Hexagonal CaSn2Bi2 from first principles

CaSn2Bi2 was derived from CaIn2Bi2 (P63/mmc; itself a constructed crystal) by replacing In by Sn.

How was it computed?
We optimised the atoms and lattice with plane-wave r2SCAN in our DFT code, keeping the symmetry. For comparison we relaxed it with the hybrid HSE06 (our DFT code), PBEsol (our DFT code) and the machine-learned potential MACE-MPA-0.

Computing times, on virtual CPUs of a shared AMD EPYC server
Method | k-points | One run
r2SCAN (our DFT code) | 8×8×2 | 72 s on 1 CPU
PBEsol (our DFT code) | 8×8×2 | 38 s on 1 CPU
r2SCAN+rVV10 (VASP) | 8×8×2 | not given
HSE12 (VASP) | 4×4×1 | not given
HSE06 (our DFT code) | 8×8×2 | 72 s on 8 CPUs
MACE-MPA-0 | n/a | under 1 s on 1 CPU
One run is the wall time to compute the 10-atom cell from scratch, at fixed geometry with those k-points, plus any analysis of its bands, orbitals and charges, which differs between methods.

A machine-learned potential finds that this structure, once disturbed, distorts and gains at least 47 meV per atom.

Where are the atoms?
data_CaSn2Bi2
_symmetry_space_group_name_H-M 'P63/mmc'
_symmetry_Int_Tables_number 194
_cell_length_a 4.513
_cell_length_b 4.513
_cell_length_c 21.434
_cell_angle_alpha 90
_cell_angle_beta 90
_cell_angle_gamma 120
loop_
_atom_site_label
_atom_site_fract_x
_atom_site_fract_y
_atom_site_fract_z
Ca1 0 0 0
Sn1 0.3333 0.6667 0.1655
Bi1 0.6667 0.3333 0.0928

What is known of its stability?
At 0 K, r2SCAN finds it unstable against strain.

What does the calculation predict?
Method | Formation energy (eV/atom) | Volume per atom (Å³) | Highest TO phonon at Γ (cm⁻¹)
r2SCAN | −0.226 | 37.80 | n/a
HSE06 | −0.206 | 37.91 | 168
PBEsol | −0.194 | 36.27 | 157
MACE-MPA-0 | −0.186 | 37.95 | 142

It has no band gap in r2SCAN. It has none in HSE06 either.